Relaxed structures from a DFT study of these cases:
- HfCl4 adsorbed on a full inhibitor layer of butanal (bound by butanal → C4H7O* + ½ H2; 3.8 per nm²) on bare Ru(0001)
- the reaction HfCl4 → HfCl4* (between the inhibitors) at a full inhibitor layer of butanal (bound by butanal → C4H7O* + ½ H2; 3.8 per nm²) on bare Ru(0001)
- HfCl4 adsorbed on a full inhibitor layer of butanal (bound by butanal → C4H7O* + ½ H2; 3.8 per nm²), less one molecule per cell, on bare Ru(0001)
- the reaction HfCl4 → HfCl3* + Cl* at a full inhibitor layer of butanal (bound by butanal → C4H7O* + ½ H2; 3.8 per nm²), less one molecule per cell, on bare Ru(0001)

They can include metastable forms and reference structures, such as a clean host or a free molecule. Learned potentials proposed many of the starting structures, and made any amorphous part.

A slab (C24Cl4H42HfO6Ru100), relaxed in r2SCAN+rVV10 with the first 50 atoms held:
177
Lattice="13.485 0 0 -6.7425 11.6784 0 0 0 27.5" pbc="T T F"
Ru 0 1.557 6
Ru 2.697 1.557 6
Ru 5.394 1.557 6
Ru 8.091 1.557 6
Ru 10.788 1.557 6
Ru -1.349 3.893 6
Ru 1.348 3.893 6
Ru 4.045 3.893 6
Ru 6.742 3.893 6
Ru 9.439 3.893 6
Ru -2.697 6.229 6
Ru 0 6.229 6
Ru 2.697 6.229 6
Ru 5.394 6.229 6
Ru 8.091 6.229 6
Ru -4.046 8.564 6
Ru -1.349 8.564 6
Ru 1.348 8.564 6
Ru 4.045 8.564 6
Ru 6.742 8.564 6
Ru -5.394 10.9 6
Ru -2.697 10.9 6
Ru 0 10.9 6
Ru 2.697 10.9 6
Ru 5.394 10.9 6
Ru 1.348 0.779 8.126
Ru 4.045 0.779 8.126
Ru 6.742 0.779 8.126
Ru 9.439 0.779 8.126
Ru 12.136 0.779 8.126
Ru 0 3.114 8.126
Ru 2.697 3.114 8.126
Ru 5.394 3.114 8.126
Ru 8.091 3.114 8.126
Ru 10.788 3.114 8.126
Ru -1.349 5.45 8.126
Ru 1.348 5.45 8.126
Ru 4.045 5.45 8.126
Ru 6.742 5.45 8.126
Ru 9.439 5.45 8.126
Ru -2.697 7.786 8.126
Ru 0 7.786 8.126
Ru 2.697 7.786 8.126
Ru 5.394 7.786 8.126
Ru 8.091 7.786 8.126
Ru -4.046 10.121 8.126
Ru -1.349 10.121 8.126
Ru 1.348 10.121 8.126
Ru 4.045 10.121 8.126
Ru 6.742 10.121 8.126
Ru 5.397 1.549 10.25
Ru 2.686 1.557 10.232
Ru 8.085 1.56 10.242
Ru 10.801 1.553 10.221
Ru 9.438 3.879 10.246
Ru 5.396 6.214 10.245
Ru 8.071 6.236 10.238
Ru -1.349 8.558 10.237
Ru 4.041 8.564 10.245
Ru -2.691 10.882 10.233
Ru -0.014 10.907 10.246
Ru 2.691 10.892 10.23
Ru 5.388 10.899 10.242
Ru -0.004 1.562 10.267
Ru -1.346 3.882 10.271
Ru 1.347 3.89 10.26
Ru 4.043 3.883 10.252
Ru 6.731 3.89 10.299
Ru -2.701 6.237 10.262
Ru 0.004 6.218 10.256
Ru 2.683 6.232 10.263
Ru 6.745 8.55 10.252
Ru -4.056 8.556 10.276
Ru 1.343 8.554 10.256
Ru -5.409 10.895 10.263
Ru 4.001 0.729 12.324
Ru 9.4 0.735 12.337
Ru 1.351 0.77 12.297
Ru 6.771 0.787 12.297
Ru 12.149 0.787 12.273
Ru 2.759 3.112 12.296
Ru 5.328 3.099 12.328
Ru 8.144 3.108 12.294
Ru 10.728 3.113 12.316
Ru -1.375 5.439 12.272
Ru 1.319 5.436 12.336
Ru 4.039 5.446 12.274
Ru 9.432 5.453 12.277
Ru 0.013 7.768 12.307
Ru 2.705 7.8 12.312
Ru 8.096 7.765 12.346
Ru -4.07 10.11 12.283
Ru -1.317 10.118 12.303
Ru 1.355 10.12 12.262
Ru 6.669 10.138 12.323
Ru 4.098 10.16 12.274
Ru -0.03 3.094 12.394
Ru 6.719 5.414 12.392
Ru -2.67 7.76 12.37
Ru 5.309 7.759 12.377
O 3.896 2.788 14.135
O 9.452 2.866 14.122
H 3.161 8.522 14.121
O 5.241 9.993 14.091
C 2.836 0.578 14.217
H 1.856 1.133 14.223
C 7.963 6.097 14.237
H -0.264 7.989 14.205
C -1.297 8.531 14.177
C 8.398 0.647 14.284
H 7.401 1.158 14.325
H 8.929 5.5 14.284
C 4.07 7.856 14.28
O -1.248 9.83 14.335
H -4.08 10.033 14.269
C 3.968 1.454 14.368
C 9.522 1.534 14.358
O 1.015 5.216 14.359
O 8.071 7.407 14.357
C 5.246 8.667 14.383
C 0.827 3.917 14.483
H 1.277 10.183 14.491
C -0.429 3.271 14.582
C 6.771 5.391 14.582
H -1.17 5.939 14.632
C -2.385 7.689 14.565
H -1.298 3.917 14.684
H 12.419 1.205 14.835
H 1.712 3.338 14.771
H 3.516 5.81 14.846
H 10.379 1.208 14.947
H 6.003 6.08 14.907
C -3.965 10.931 14.944
H 4.798 1.131 15.001
H 7.553 3.44 15.023
H -3.229 8.197 15.025
H 6.071 8.342 15.02
C 1.712 11.032 15.065
H -2.829 5.663 15.169
C -2.005 6.378 15.201
H 2.761 10.769 15.239
H 5.815 3.613 15.258
C 3.756 6.778 15.308
C -0.536 1.997 15.388
C 6.778 4.115 15.386
H -3.002 10.737 15.419
H -6.084 10.903 15.4
H 1.687 7.368 15.527
H 0.465 1.597 15.565
C -5.126 10.818 15.921
H 4.617 6.621 15.962
C 2.568 7.226 16.158
H -0.117 11.337 16.167
H -5.101 9.853 16.43
C 0.933 11.125 16.372
H 11.258 2.664 16.577
C -1.532 6.552 16.645
C -1.228 2.245 16.726
H -0.668 7.22 16.692
H 2.795 8.168 16.665
H -5.076 11.605 16.68
C 7.021 4.403 16.87
H 2.318 6.476 16.91
H 0.98 10.187 16.929
H 8.077 0.246 17.001
H 7.999 4.869 17.021
H -1.239 5.591 17.076
Cl 3.245 3.641 17.18
H 12.16 1.319 17.299
H -0.656 2.957 17.326
H 6.263 5.078 17.276
H -2.324 6.979 17.265
H 6.996 3.478 17.455
Cl 4.571 0.238 18.111
Hf 3.405 2.08 18.855
Cl 1.286 1.427 19.476
Cl 4.493 3.003 20.66

A slab (C24Cl4H42HfO6Ru100), relaxed in r2SCAN+rVV10 with the first 50 atoms held:
177
Lattice="13.485 0 0 -6.7425 11.6784 0 0 0 27.5" pbc="T T F"
Ru 0 1.557 6
Ru 2.697 1.557 6
Ru 5.394 1.557 6
Ru 8.091 1.557 6
Ru 10.788 1.557 6
Ru -1.349 3.893 6
Ru 1.348 3.893 6
Ru 4.045 3.893 6
Ru 6.742 3.893 6
Ru 9.439 3.893 6
Ru -2.697 6.229 6
Ru 0 6.229 6
Ru 2.697 6.229 6
Ru 5.394 6.229 6
Ru 8.091 6.229 6
Ru -4.046 8.564 6
Ru -1.349 8.564 6
Ru 1.348 8.564 6
Ru 4.045 8.564 6
Ru 6.742 8.564 6
Ru -5.394 10.9 6
Ru -2.697 10.9 6
Ru 0 10.9 6
Ru 2.697 10.9 6
Ru 5.394 10.9 6
Ru 1.348 0.779 8.126
Ru 4.045 0.779 8.126
Ru 6.742 0.779 8.126
Ru 9.439 0.779 8.126
Ru 12.136 0.779 8.126
Ru 0 3.114 8.126
Ru 2.697 3.114 8.126
Ru 5.394 3.114 8.126
Ru 8.091 3.114 8.126
Ru 10.788 3.114 8.126
Ru -1.349 5.45 8.126
Ru 1.348 5.45 8.126
Ru 4.045 5.45 8.126
Ru 6.742 5.45 8.126
Ru 9.439 5.45 8.126
Ru -2.697 7.786 8.126
Ru 0 7.786 8.126
Ru 2.697 7.786 8.126
Ru 5.394 7.786 8.126
Ru 8.091 7.786 8.126
Ru -4.046 10.121 8.126
Ru -1.349 10.121 8.126
Ru 1.348 10.121 8.126
Ru 4.045 10.121 8.126
Ru 6.742 10.121 8.126
Ru 5.397 1.55 10.249
Ru 2.687 1.557 10.232
Ru 8.085 1.56 10.242
Ru 10.801 1.553 10.221
Ru 9.438 3.879 10.246
Ru 5.396 6.215 10.245
Ru 8.071 6.236 10.238
Ru -1.35 8.558 10.236
Ru 4.041 8.564 10.245
Ru -2.691 10.882 10.233
Ru -0.014 10.907 10.246
Ru 2.691 10.891 10.23
Ru 5.388 10.899 10.242
Ru -0.004 1.562 10.267
Ru -1.346 3.882 10.27
Ru 1.347 3.89 10.26
Ru 4.043 3.884 10.251
Ru 6.731 3.89 10.299
Ru -2.701 6.236 10.263
Ru 0.004 6.218 10.256
Ru 2.683 6.232 10.263
Ru 6.745 8.549 10.252
Ru -4.055 8.556 10.276
Ru 1.342 8.554 10.256
Ru -5.409 10.894 10.263
Ru 4.001 0.729 12.325
Ru 9.399 0.736 12.337
Ru 1.35 0.77 12.296
Ru 6.77 0.786 12.297
Ru 12.148 0.787 12.273
Ru 2.759 3.113 12.296
Ru 5.328 3.099 12.328
Ru 8.144 3.108 12.295
Ru 10.727 3.113 12.316
Ru -1.374 5.439 12.272
Ru 1.318 5.436 12.334
Ru 4.038 5.446 12.274
Ru 9.432 5.453 12.277
Ru 0.013 7.767 12.307
Ru 2.704 7.8 12.311
Ru 8.096 7.765 12.346
Ru -4.07 10.111 12.284
Ru -1.316 10.117 12.303
Ru 1.354 10.12 12.263
Ru 6.669 10.137 12.323
Ru 4.097 10.161 12.273
Ru -0.031 3.093 12.394
Ru 6.72 5.413 12.392
Ru -2.67 7.759 12.371
Ru 5.309 7.76 12.376
O 3.898 2.787 14.134
O 9.455 2.867 14.122
H 3.161 8.527 14.118
O 5.244 9.995 14.089
C 2.839 0.578 14.219
H 1.859 1.132 14.223
C 7.959 6.099 14.244
H -0.267 7.984 14.208
C -1.299 8.528 14.18
C 8.402 0.648 14.286
H 7.406 1.159 14.329
H 8.925 5.504 14.292
C 4.069 7.861 14.279
O -1.249 9.828 14.333
H -4.082 10.033 14.269
C 3.97 1.453 14.368
C 9.526 1.535 14.357
O 1.011 5.217 14.357
O 8.066 7.41 14.358
C 5.245 8.67 14.383
C 0.825 3.917 14.481
H 1.284 10.184 14.49
C -0.431 3.27 14.584
C 6.767 5.39 14.586
C -2.388 7.689 14.569
H -1.301 3.914 14.686
H -1.166 5.945 14.659
H 12.42 1.203 14.844
H 1.71 3.339 14.766
H 3.514 5.816 14.844
H 10.385 1.209 14.944
H 5.993 6.075 14.905
C -3.962 10.931 14.945
H 4.801 1.131 15.001
H -3.232 8.199 15.024
H 6.07 8.343 15.02
H 7.584 3.46 15.055
C 1.718 11.032 15.066
H 5.835 3.587 15.239
H -2.831 5.66 15.171
C -2.011 6.38 15.214
H 2.768 10.769 15.237
C 3.752 6.785 15.308
C -0.53 1.996 15.391
C 6.781 4.115 15.393
H -2.998 10.734 15.417
H -6.08 10.913 15.409
H 1.682 7.371 15.523
H 0.472 1.597 15.561
C -5.121 10.819 15.926
H 4.612 6.627 15.963
C 2.563 7.235 16.154
H -0.112 11.324 16.167
H -5.1 9.849 16.427
C 0.94 11.122 16.373
H 11.271 2.655 16.596
C -1.21 2.245 16.736
C -1.564 6.564 16.665
H -0.706 7.239 16.723
H 2.789 8.181 16.655
H -5.063 11.6 16.69
C 6.969 4.413 16.883
H 2.315 6.49 16.911
H 0.995 10.187 16.933
H 8.077 0.249 16.999
Cl 3.211 3.679 17.138
H 7.926 4.91 17.065
H -1.273 5.607 17.105
H 12.192 1.321 17.314
H -0.637 2.964 17.327
H 6.177 5.062 17.265
H -2.37 6.988 17.268
H 6.956 3.488 17.468
Cl 4.589 0.306 18.089
Hf 3.443 2.159 18.84
Cl 1.351 1.513 19.55
Cl 4.602 3.13 20.575

A slab (C24H42O6Ru100), relaxed in r2SCAN+rVV10 with the first 50 atoms held:
172
Lattice="13.485 0 0 -6.7425 11.6784 0 0 0 25" pbc="T T F"
Ru 0 1.557 6
Ru 2.697 1.557 6
Ru 5.394 1.557 6
Ru 8.091 1.557 6
Ru 10.788 1.557 6
Ru -1.349 3.893 6
Ru 1.348 3.893 6
Ru 4.045 3.893 6
Ru 6.742 3.893 6
Ru 9.439 3.893 6
Ru -2.697 6.229 6
Ru 0 6.229 6
Ru 2.697 6.229 6
Ru 5.394 6.229 6
Ru 8.091 6.229 6
Ru -4.046 8.564 6
Ru -1.349 8.564 6
Ru 1.348 8.564 6
Ru 4.045 8.564 6
Ru 6.742 8.564 6
Ru -5.394 10.9 6
Ru -2.697 10.9 6
Ru 0 10.9 6
Ru 2.697 10.9 6
Ru 5.394 10.9 6
Ru 1.348 0.779 8.126
Ru 4.045 0.779 8.126
Ru 6.742 0.779 8.126
Ru 9.439 0.779 8.126
Ru 12.136 0.779 8.126
Ru 0 3.114 8.126
Ru 2.697 3.114 8.126
Ru 5.394 3.114 8.126
Ru 8.091 3.114 8.126
Ru 10.788 3.114 8.126
Ru -1.349 5.45 8.126
Ru 1.348 5.45 8.126
Ru 4.045 5.45 8.126
Ru 6.742 5.45 8.126
Ru 9.439 5.45 8.126
Ru -2.697 7.786 8.126
Ru 0 7.786 8.126
Ru 2.697 7.786 8.126
Ru 5.394 7.786 8.126
Ru 8.091 7.786 8.126
Ru -4.046 10.121 8.126
Ru -1.349 10.121 8.126
Ru 1.348 10.121 8.126
Ru 4.045 10.121 8.126
Ru 6.742 10.121 8.126
Ru 2.687 1.557 10.233
Ru 5.397 1.55 10.249
Ru 8.085 1.56 10.243
Ru 10.8 1.553 10.221
Ru 9.438 3.879 10.246
Ru 5.395 6.215 10.244
Ru 8.071 6.236 10.237
Ru -1.35 8.558 10.236
Ru 4.041 8.564 10.245
Ru -2.691 10.883 10.233
Ru -0.014 10.907 10.247
Ru 2.69 10.891 10.23
Ru 5.387 10.899 10.243
Ru -0.005 1.562 10.267
Ru -1.345 3.882 10.27
Ru 1.348 3.889 10.26
Ru 4.042 3.884 10.252
Ru 6.731 3.89 10.3
Ru -2.7 6.236 10.262
Ru 0.004 6.218 10.255
Ru 2.683 6.232 10.263
Ru 6.745 8.55 10.252
Ru -4.054 8.556 10.276
Ru 1.342 8.555 10.256
Ru -5.41 10.894 10.263
Ru 4.001 0.731 12.325
Ru 9.397 0.734 12.34
Ru 1.35 0.77 12.296
Ru 6.77 0.787 12.297
Ru 12.147 0.787 12.273
Ru 2.76 3.113 12.3
Ru 5.33 3.102 12.328
Ru 8.145 3.109 12.294
Ru 10.727 3.113 12.315
Ru -1.373 5.439 12.272
Ru 1.318 5.435 12.334
Ru 4.038 5.446 12.274
Ru 9.434 5.453 12.277
Ru 0.013 7.767 12.307
Ru 2.703 7.801 12.312
Ru 8.097 7.767 12.343
Ru -4.07 10.111 12.283
Ru -1.316 10.118 12.302
Ru 1.353 10.12 12.262
Ru 6.668 10.137 12.323
Ru 4.096 10.16 12.275
Ru -0.029 3.093 12.393
Ru 6.721 5.414 12.388
Ru -2.668 7.759 12.371
Ru 5.309 7.76 12.375
O 3.878 2.788 14.15
O 9.46 2.866 14.121
H 3.155 8.508 14.127
O 5.236 9.989 14.092
C 2.833 0.572 14.211
H 1.849 1.123 14.218
C 7.972 6.111 14.234
H -0.266 7.983 14.208
C -1.298 8.527 14.179
C 8.392 0.654 14.289
H 7.399 1.173 14.326
H 8.94 5.517 14.282
C 4.07 7.849 14.279
O -1.245 9.827 14.333
H -4.101 10.028 14.263
C 3.957 1.454 14.372
C 9.522 1.533 14.358
O 1 5.218 14.356
O 8.073 7.421 14.356
C 5.242 8.665 14.385
C 0.82 3.919 14.495
H 1.242 10.201 14.519
C -0.435 3.27 14.584
C 6.783 5.397 14.576
C -2.387 7.689 14.568
H -1.306 3.914 14.675
H -1.165 5.946 14.671
H 12.403 1.207 14.819
H 1.707 3.349 14.795
H 3.547 5.789 14.824
H 10.377 1.202 14.947
H 6.01 6.081 14.897
C -3.964 10.925 14.938
H 4.787 1.131 15.005
H 7.601 3.468 15.043
H -3.232 8.203 15.021
H 6.068 8.34 15.019
C 1.697 11.045 15.082
H -2.833 5.662 15.174
C -2.014 6.383 15.219
H 2.745 10.769 15.243
H 5.856 3.603 15.259
C 3.771 6.757 15.297
C -0.548 1.991 15.379
C 6.807 4.128 15.391
H -2.994 10.724 15.395
H -6.074 10.924 15.433
H 1.694 7.308 15.54
H 0.45 1.583 15.553
H 4.638 6.605 15.945
C -5.109 10.818 15.936
C 2.582 7.172 16.16
H -0.109 11.381 16.223
H -5.093 9.843 16.426
C 0.945 11.16 16.404
H 11.249 2.653 16.575
C -1.24 2.227 16.72
C -1.577 6.571 16.673
H -0.718 7.244 16.735
H 2.797 8.109 16.682
H -5.027 11.593 16.703
C 7.028 4.441 16.873
H 2.352 6.404 16.901
H 8.112 0.281 17.016
H 7.986 4.946 17.025
H 0.996 10.226 16.968
H -1.291 5.615 17.119
H 12.141 1.295 17.28
H -0.665 2.929 17.329
H 6.243 5.094 17.264
H -2.386 6.999 17.269
H 7.029 3.525 17.469

A slab (C24Cl4H42HfO6Ru100), relaxed in r2SCAN+rVV10 with the first 50 atoms held:
177
Lattice="13.485 0 0 -6.7425 11.6784 0 0 0 27.5" pbc="T T F"
Ru 0 1.557 6
Ru 2.697 1.557 6
Ru 5.394 1.557 6
Ru 8.091 1.557 6
Ru 10.788 1.557 6
Ru -1.349 3.893 6
Ru 1.348 3.893 6
Ru 4.045 3.893 6
Ru 6.742 3.893 6
Ru 9.439 3.893 6
Ru -2.697 6.229 6
Ru 0 6.229 6
Ru 2.697 6.229 6
Ru 5.394 6.229 6
Ru 8.091 6.229 6
Ru -4.046 8.564 6
Ru -1.349 8.564 6
Ru 1.348 8.564 6
Ru 4.045 8.564 6
Ru 6.742 8.564 6
Ru -5.394 10.9 6
Ru -2.697 10.9 6
Ru 0 10.9 6
Ru 2.697 10.9 6
Ru 5.394 10.9 6
Ru 1.348 0.779 8.126
Ru 4.045 0.779 8.126
Ru 6.742 0.779 8.126
Ru 9.439 0.779 8.126
Ru 12.136 0.779 8.126
Ru 0 3.114 8.126
Ru 2.697 3.114 8.126
Ru 5.394 3.114 8.126
Ru 8.091 3.114 8.126
Ru 10.788 3.114 8.126
Ru -1.349 5.45 8.126
Ru 1.348 5.45 8.126
Ru 4.045 5.45 8.126
Ru 6.742 5.45 8.126
Ru 9.439 5.45 8.126
Ru -2.697 7.786 8.126
Ru 0 7.786 8.126
Ru 2.697 7.786 8.126
Ru 5.394 7.786 8.126
Ru 8.091 7.786 8.126
Ru -4.046 10.121 8.126
Ru -1.349 10.121 8.126
Ru 1.348 10.121 8.126
Ru 4.045 10.121 8.126
Ru 6.742 10.121 8.126
Ru 10.805 1.549 10.228
Ru 8.098 1.555 10.246
Ru 4.047 3.889 10.237
Ru 9.438 3.883 10.238
Ru 8.086 6.233 10.217
Ru -1.351 8.566 10.234
Ru 1.357 8.553 10.248
Ru 6.737 8.559 10.244
Ru -5.393 10.899 10.236
Ru 2.705 10.885 10.237
Ru -0.005 1.559 10.262
Ru 2.699 1.551 10.26
Ru 5.406 1.552 10.261
Ru -1.343 3.877 10.267
Ru 1.344 3.886 10.261
Ru 6.738 3.897 10.278
Ru -2.7 6.234 10.255
Ru 0.014 6.223 10.252
Ru 2.683 6.228 10.251
Ru 5.397 6.222 10.25
Ru -4.042 8.566 10.259
Ru 4.026 8.561 10.256
Ru -2.69 10.899 10.271
Ru -0.007 10.908 10.258
Ru 5.366 10.904 10.254
Ru 1.339 0.77 12.269
Ru 6.789 0.773 12.3
Ru 12.123 0.767 12.29
Ru 2.758 3.116 12.295
Ru 5.336 3.127 12.298
Ru 8.149 3.121 12.276
Ru 10.727 3.113 12.308
Ru -1.373 5.435 12.264
Ru 1.316 5.429 12.335
Ru 4.028 5.467 12.259
Ru 9.43 5.464 12.262
Ru 0.006 7.771 12.286
Ru 5.378 7.807 12.28
Ru 8.071 7.769 12.287
Ru -4.079 10.124 12.29
Ru -1.323 10.109 12.313
Ru 1.361 10.118 12.262
Ru 4.045 10.148 12.287
Ru 6.745 10.148 12.275
Ru 9.418 0.722 12.409
Ru 4.026 0.752 12.406
Ru -0.024 3.078 12.389
Ru 6.732 5.398 12.416
Ru -2.684 7.749 12.354
Ru 2.726 7.795 12.468
O 9.447 3.007 14.071
O 4.105 3.167 14.071
C -1.367 8.405 14.136
C 7.804 6.006 14.232
H -0.359 7.828 14.155
C 8.377 0.82 14.348
H 7.403 1.36 14.27
O 1.105 5.134 14.349
O -1.279 9.701 14.311
C 9.511 1.687 14.381
C 4.402 1.904 14.426
H 8.804 5.557 14.398
C 3.817 7.332 14.38
O 7.828 7.383 14.378
O 5.125 7.79 14.357
Cl -5.623 10.34 14.398
C 0.915 3.832 14.459
C -2.463 7.584 14.54
C 3.473 0.874 14.615
H 2.425 1.179 14.582
C -0.34 3.189 14.583
C 6.679 5.224 14.614
H -1.223 5.849 14.551
C 2.781 8.26 14.643
H 1.803 3.249 14.732
H -1.199 3.836 14.741
H 3.719 6.295 14.726
H 3.174 9.27 14.753
H 12.367 1.185 14.868
H 5.386 1.781 14.877
H 7.12 3.122 14.884
H 5.81 5.807 14.882
H 0.933 10.564 14.937
H 10.35 1.403 15.017
H -2.896 5.506 14.999
H -3.281 8.106 15.034
C -2.095 6.24 15.114
H 0.551 1.377 15.309
C -0.415 1.888 15.341
C 1.582 11.355 15.326
H 1.256 6.957 15.404
H 2.586 10.944 15.445
C 6.826 3.986 15.479
H 0.854 8.673 15.458
H -3.311 10.551 15.459
C 1.659 7.95 15.601
C -2.945 11.548 15.694
Hf 6.582 8.399 15.764
H -1.862 11.447 15.775
H 5.838 3.767 15.888
H 8.848 4.241 16.239
Cl 5.246 10.305 16.327
H 6.833 0.624 16.605
C 7.829 4.159 16.621
C -1.697 6.329 16.588
C 7.807 0.135 16.69
H -0.869 7.027 16.723
C -0.825 2.128 16.793
H 11.67 2.593 16.847
C 3.201 0.337 17.022
H 2.11 0.385 16.967
H -1.387 5.353 16.966
H 8.501 0.847 17.142
C 2.131 8.036 17.055
H 7.606 5.047 17.213
H -2.541 6.682 17.184
Cl 8.458 8.637 17.233
H 3.572 1.33 17.295
H -0.117 2.801 17.283
H 7.794 3.293 17.286
Cl 5.555 6.915 17.288
H 2.838 7.24 17.286
H 2.633 8.986 17.259
H 12.628 1.192 17.351
H 0.958 10.965 17.368
H 1.28 7.947 17.734
H -3.287 11.318 17.821

A slab (C24Cl4H42HfO6Ru100), relaxed in r2SCAN+rVV10 with the first 50 atoms held:
177
Lattice="13.485 0 0 -6.7425 11.6784 0 0 0 27.5" pbc="T T F"
Ru 0 1.557 6
Ru 2.697 1.557 6
Ru 5.394 1.557 6
Ru 8.091 1.557 6
Ru 10.788 1.557 6
Ru -1.349 3.893 6
Ru 1.348 3.893 6
Ru 4.045 3.893 6
Ru 6.742 3.893 6
Ru 9.439 3.893 6
Ru -2.697 6.229 6
Ru 0 6.229 6
Ru 2.697 6.229 6
Ru 5.394 6.229 6
Ru 8.091 6.229 6
Ru -4.046 8.564 6
Ru -1.349 8.564 6
Ru 1.348 8.564 6
Ru 4.045 8.564 6
Ru 6.742 8.564 6
Ru -5.394 10.9 6
Ru -2.697 10.9 6
Ru 0 10.9 6
Ru 2.697 10.9 6
Ru 5.394 10.9 6
Ru 1.348 0.779 8.126
Ru 4.045 0.779 8.126
Ru 6.742 0.779 8.126
Ru 9.439 0.779 8.126
Ru 12.136 0.779 8.126
Ru 0 3.114 8.126
Ru 2.697 3.114 8.126
Ru 5.394 3.114 8.126
Ru 8.091 3.114 8.126
Ru 10.788 3.114 8.126
Ru -1.349 5.45 8.126
Ru 1.348 5.45 8.126
Ru 4.045 5.45 8.126
Ru 6.742 5.45 8.126
Ru 9.439 5.45 8.126
Ru -2.697 7.786 8.126
Ru 0 7.786 8.126
Ru 2.697 7.786 8.126
Ru 5.394 7.786 8.126
Ru 8.091 7.786 8.126
Ru -4.046 10.121 8.126
Ru -1.349 10.121 8.126
Ru 1.348 10.121 8.126
Ru 4.045 10.121 8.126
Ru 6.742 10.121 8.126
Ru 10.805 1.546 10.241
Ru 2.682 1.551 10.246
Ru 5.4 1.553 10.247
Ru 8.087 1.559 10.245
Ru 1.343 3.878 10.246
Ru 4.045 3.875 10.236
Ru 9.436 3.884 10.248
Ru -0.006 6.221 10.224
Ru 2.687 6.242 10.244
Ru 8.079 6.232 10.237
Ru -1.356 8.564 10.233
Ru 4.04 8.573 10.222
Ru -2.698 10.888 10.236
Ru -0.016 10.912 10.248
Ru 2.705 10.886 10.246
Ru -0.008 1.545 10.266
Ru -1.35 3.877 10.271
Ru 6.725 3.895 10.289
Ru -2.702 6.233 10.276
Ru 5.396 6.227 10.256
Ru -4.047 8.56 10.27
Ru 1.357 8.556 10.251
Ru 6.75 8.563 10.262
Ru -5.394 10.897 10.263
Ru 5.374 10.899 10.275
Ru 1.367 0.783 12.303
Ru 6.773 0.783 12.3
Ru 12.123 0.757 12.297
Ru 2.749 3.113 12.273
Ru 5.318 3.109 12.32
Ru 8.138 3.122 12.277
Ru 10.72 3.113 12.312
Ru -1.306 5.445 12.288
Ru 4.03 5.43 12.254
Ru 1.278 5.454 12.265
Ru 9.427 5.459 12.284
Ru 0 7.776 12.27
Ru 5.379 7.786 12.275
Ru 8.085 7.776 12.326
Ru -4.053 10.113 12.284
Ru -1.324 10.12 12.293
Ru 1.344 10.118 12.259
Ru 4.027 10.118 12.335
Ru 6.73 10.137 12.32
Ru 3.987 0.742 12.362
Ru 9.394 0.738 12.371
Ru -0.076 3.062 12.42
Ru 6.715 5.424 12.395
Ru 2.688 7.731 12.412
Ru -2.676 7.771 12.39
O 9.372 2.945 14.09
O 3.902 2.964 14.1
O 0.132 5.412 14.057
C 3.921 8.133 14.126
H 7.303 1.333 14.225
C 7.917 6.118 14.234
H 4.979 7.699 14.204
C -1.334 8.471 14.198
C 2.956 0.719 14.33
C 8.275 0.76 14.28
H 1.952 1.217 14.309
H 4.162 5.498 14.305
H 8.895 5.536 14.279
O 7.998 7.43 14.321
H -0.374 7.856 14.272
O -1.178 9.78 14.284
C 4.04 1.645 14.37
C 9.414 1.624 14.378
C 0.293 4.105 14.365
C 2.875 7.229 14.512
O 3.888 9.479 14.493
C -0.777 3.216 14.559
H -1.773 3.664 14.575
H 2.447 5.14 14.558
C 6.74 5.415 14.619
C -2.529 7.814 14.615
H 1.17 10.32 14.697
H 1.242 3.848 14.842
H -4.307 10.364 14.821
Cl 6.587 10.528 14.774
C 3.239 5.814 14.862
H -3.299 8.514 14.931
H 10.23 1.324 15.039
H 4.913 1.391 14.973
H 7.481 3.438 14.988
H -1.914 5.78 15.037
H 5.995 6.117 14.989
H 2.058 7.659 15.083
C -3.712 11.193 15.236
C 1.461 11.251 15.211
H -2.682 10.84 15.265
H 5.781 3.672 15.37
C 6.769 4.138 15.419
H 12.266 1.334 15.514
C -2.452 6.599 15.512
H 0.461 1.788 15.558
C -0.554 2.187 15.63
H 2.463 11.071 15.604
H -3.464 6.251 15.72
H -0.522 11.608 15.996
C 3.534 5.556 16.34
Hf 4.759 9.646 16.329
C 0.499 11.499 16.366
H 3.78 4.502 16.486
H 1.503 0.165 16.656
H 4.358 6.166 16.711
H -0.725 7.226 16.678
C -4.203 11.501 16.65
C -1.771 6.951 16.837
H 7.521 0.729 16.906
C 7.153 4.405 16.877
H 8.157 4.831 16.94
H 2.652 5.796 16.936
C -0.751 2.853 16.994
H 3.158 0.599 17.106
H -1.789 3.17 17.125
H -0.119 3.741 17.077
H 0.516 10.662 17.065
Cl 6.306 8.129 17.196
H -2.268 7.794 17.324
H -4.147 10.608 17.276
H 6.466 5.107 17.352
Cl 2.861 8.768 17.441
H 7.143 3.477 17.454
H -1.796 6.102 17.524
Cl 4.712 11.606 17.576
H -0.5 2.177 17.81
